Relaxed surfaces of Ga2TeS2 (I41md)

Miller indices refer to the conventional cell with roughly a = 7.1 Å, c = 10.2 Å. A slab's termination, or an adsorbate's site, needn't be the most stable one. Unless it was free, the lattice is the bulk crystal's, which may come from another functional.

A (101) slab (12 Ga, 12 S and 6 Te atoms), relaxed in r2SCAN with the first 13 atoms held:
30
Lattice="7.1393 0 0 -3.5696 6.2367 0 0 0 31.1204" pbc="T T F"
Ga 0 3.338 12.282
Te 0 0.875 12.984
S 0 5.051 13.812
Te 3.57 2.972 14.448
Ga -1.584 4.298 15.374
Ga 1.584 4.298 15.374
Ga 0 1.065 15.538
S 0 3.092 16.618
S -1.859 6.168 16.679
S 1.859 6.168 16.679
Ga 3.57 5.488 18.136
Te 3.57 3.025 18.838
S 0 0.964 19.667
Te 0 4.463 7.151
S 3.57 3.172 7.754
Te 0 1.767 7.882
Ga 2.139 2.43 9.293
Ga 5 2.43 9.293
Ga 0 5.103 9.664
S 3.57 1.001 10.491
S -1.718 4.074 10.831
S 1.718 4.074 10.831
Te 0 5.128 20.383
Ga 1.574 0.253 21.25
Ga 5.565 0.253 21.25
Ga 3.57 3.161 21.455
S 1.841 2.097 22.529
S 5.299 2.097 22.529
S 3.57 5.239 22.472
Ga 3.57 0.8 23.962

A (110) slab (12 Ga, 12 S and 6 Te atoms), relaxed in r2SCAN:
30
Lattice="7.186 0 0 -0.0932 7.1854 0 0 0 29.6887" pbc="T T F"
S 4.576 1.633 7.236
Ga 2.47 1.489 7.694
Te 0.55 2.911 8.419
S 2.414 6.895 9.215
Ga 4.558 0.941 9.446
S 6.039 6.51 9.825
Ga 0.695 0.867 10.005
Te 4.234 2.909 11.098
Ga 6.264 6.395 12.163
S 0.639 1.059 12.3
S 0.599 4.679 12.353
Ga 6.346 2.818 12.498
Te 4.15 6.571 13.585
Ga 0.761 4.446 14.689
S 6.116 2.981 14.82
S 2.523 2.981 14.868
Ga 4.354 4.446 14.999
Te 0.557 6.571 16.104
Ga 2.753 2.818 17.191
S 4.192 4.679 17.336
S 4.232 1.059 17.389
Ga 2.671 6.395 17.526
Te 0.641 2.909 18.591
Ga 4.288 0.867 19.683
S 2.446 6.51 19.863
Ga 0.965 0.941 20.243
S 6.007 6.895 20.474
Te 4.143 2.911 21.27
Ga 6.063 1.489 21.994
S 0.983 1.633 22.453

A (101) slab (24 Ga, 24 S and 12 Te atoms), relaxed in r2SCAN with the first 28 atoms held:
60
Lattice="7.186 0 0 -0.0932 12.3923 0 0 0 31.8227" pbc="T T F"
Ga 6.443 4.538 12.282
Ga 2.804 10.734 12.282
Te 4.306 5.762 12.984
Te 0.666 11.958 12.984
S 0.744 3.687 13.812
S 4.29 9.883 13.812
Te 4.352 1.622 14.448
Te 0.713 7.818 14.448
Ga 6.49 2.686 15.374
Ga 0.878 5.436 15.374
Ga 2.85 8.882 15.374
Ga 4.424 11.632 15.374
Ga 4.471 5.667 15.538
Ga 0.831 11.863 15.538
S 6.23 4.66 16.618
S 2.59 10.856 16.618
S 0.79 1.519 16.679
S 2.637 4.745 16.679
S 4.337 7.715 16.679
S 6.183 10.941 16.679
Ga 6.537 0.372 18.136
Ga 2.897 6.568 18.136
Te 4.399 1.595 18.838
Te 0.759 7.791 18.838
S 4.383 5.717 19.667
S 0.744 11.913 19.667
Te 0.806 3.652 20.302
Te 4.352 9.848 20.302
Te 4.032 9.985 7.233
S 4.72 1.583 7.734
S 0.771 7.616 7.73
Te 1.618 11.38 7.863
Te 4.355 5.702 8.494
Ga 3.413 0.515 9.183
Ga 4.702 3.29 9.173
Ga 6.544 6.768 9.236
Ga 1.045 9.19 9.286
Ga 4.48 9.743 9.756
Ga 1.04 3.533 10.275
S 2.879 2.415 10.535
S 6.335 8.728 10.591
S 6.264 2.641 10.84
S 0.774 5.667 10.831
S 2.662 8.828 10.881
S 4.396 11.791 10.865
Ga 0.993 1.265 21.241
Ga 2.964 4.682 21.234
Ga 4.5 7.461 21.228
Ga 6.478 10.948 21.236
Ga 0.922 7.702 21.41
Ga 4.502 1.534 21.451
S 6.312 0.517 22.47
S 2.719 0.555 22.512
S 4.437 3.564 22.523
S 2.673 6.682 22.474
S 6.272 6.793 22.544
S 0.775 9.747 22.54
Ga 6.228 8.787 23.752
Ga 2.54 2.629 24.078
Te 4.709 9.617 25.371

A (101) slab (24 Ga, 24 S and 12 Te atoms), relaxed in r2SCAN with the first 28 atoms held:
60
Lattice="7.186 0 0 -0.0932 12.3923 0 0 0 31.8227" pbc="T T F"
Ga 6.443 4.538 12.282
Ga 2.804 10.734 12.282
Te 4.306 5.762 12.984
Te 0.666 11.958 12.984
S 0.744 3.687 13.812
S 4.29 9.883 13.812
Te 4.352 1.622 14.448
Te 0.713 7.818 14.448
Ga 6.49 2.686 15.374
Ga 0.878 5.436 15.374
Ga 2.85 8.882 15.374
Ga 4.424 11.632 15.374
Ga 4.471 5.667 15.538
Ga 0.831 11.863 15.538
S 6.23 4.66 16.618
S 2.59 10.856 16.618
S 0.79 1.519 16.679
S 2.637 4.745 16.679
S 4.337 7.715 16.679
S 6.183 10.941 16.679
Ga 6.537 0.372 18.136
Ga 2.897 6.568 18.136
Te 4.399 1.595 18.838
Te 0.759 7.791 18.838
S 4.383 5.717 19.667
S 0.744 11.913 19.667
Te 0.806 3.652 20.302
Te 4.352 9.848 20.302
Te 3.957 10.033 7.233
S 0.697 7.649 7.74
S 4.644 1.643 7.762
Te 1.633 11.4 7.88
Te 4.307 5.741 8.529
Ga 3.36 0.607 9.247
Ga 4.616 3.329 9.238
Ga 6.506 6.781 9.282
Ga 1.006 9.204 9.299
Ga 4.453 9.778 9.761
Ga 0.935 3.575 10.036
S 2.78 2.467 10.579
S 6.301 8.774 10.61
S 6.205 2.671 10.844
S 0.737 5.684 10.832
S 2.645 8.838 10.875
S 4.371 11.819 10.871
Ga 0.993 1.264 21.239
Ga 2.966 4.68 21.231
Ga 4.499 7.459 21.22
Ga 6.477 10.954 21.229
Ga 4.5 1.535 21.447
Ga 0.927 7.7 21.402
S 6.311 0.516 22.471
S 2.717 0.559 22.516
S 4.435 3.564 22.526
S 2.674 6.684 22.475
S 6.272 6.792 22.543
S 0.773 9.748 22.539
Ga 6.24 8.777 23.74
Ga 2.514 2.649 24.053
Te 4.755 9.591 25.411

A (100) slab (12 Ga, 12 S and 6 Te atoms), relaxed in r2SCAN with the first 16 atoms held:
30
Lattice="7.1393 0 0 0 10.2283 0 0 0 24.9689" pbc="T T F"
Te 3.57 0.936 10.7
Te 0 3.493 10.7
Ga 1.986 5.111 10.7
Ga 5.154 5.111 10.7
S 1.711 7.391 10.7
S 5.428 7.391 10.7
Ga 0 7.668 12.284
S 3.57 4.834 12.411
S 0 9.948 12.558
Ga 3.57 2.554 12.685
S 1.859 2.277 14.269
S 5.281 2.277 14.269
Te 0 6.05 14.269
Te 3.57 8.607 14.269
Ga 1.584 10.225 14.269
Ga 5.555 10.225 14.269
Te 6.157 7.75 6.76
S 4.722 1.713 6.877
Ga 5.925 10.173 7.503
Ga 4.107 2.511 8.831
S 3.61 4.74 8.939
S 0.144 0.077 9.218
Ga 7.107 8.056 9.162
Ga 3.602 2.942 15.807
S 3.424 5.191 15.75
S 7.099 9.854 16.029
Ga 6.6 7.625 16.137
Ga 4.782 5.06 17.466
S 5.983 6.83 18.091
Te 4.551 2.637 18.209

A (103) slab (16 Ga, 16 S and 8 Te atoms), relaxed in r2SCAN with the first 14 atoms held:
40
Lattice="7.1393 0 0 -3.5696 11.8674 0 0 0 27.0074" pbc="T T F"
Ga 3.57 4.079 11.58
Ga -1.986 9.831 11.666
Ga 1.986 9.831 11.666
S 3.57 8.168 12.154
Ga 3.57 0.495 13.291
Te 0 2.692 13.283
S -1.711 10.814 13.724
S 1.711 10.814 13.724
S 3.57 4.814 13.756
Te 0 7.015 14.052
Ga 1.986 3.389 14.743
Ga 5.154 3.389 14.743
Ga 0 9.504 14.657
S 3.57 1.726 15.231
Te 3.57 4.744 7.104
S 0 6.12 7.689
Te 3.57 7.586 7.741
Ga -1.369 4.568 8.554
Ga 1.369 4.568 8.554
Ga 3.57 10.267 8.58
S 0 2.791 8.761
Te 0 9.101 10.209
Ga 3.57 6.816 10.27
S 1.842 5.357 10.729
S 5.297 5.357 10.729
S 3.57 11.279 10.69
Te 3.57 1.584 10.994
Ga 0 6.009 16.413
Te 3.57 8.284 16.514
S 1.695 4.356 16.845
S 5.445 4.356 16.845
S 0 10.232 16.799
Te 0 0.402 16.962
Ga 0 2.878 17.232
Ga -1.543 8.91 17.983
Ga 1.543 8.91 17.983
S 0 7.157 18.389
Ga 3.57 10.845 19.184
S -1.71 10.005 19.931
S 1.71 10.005 19.931
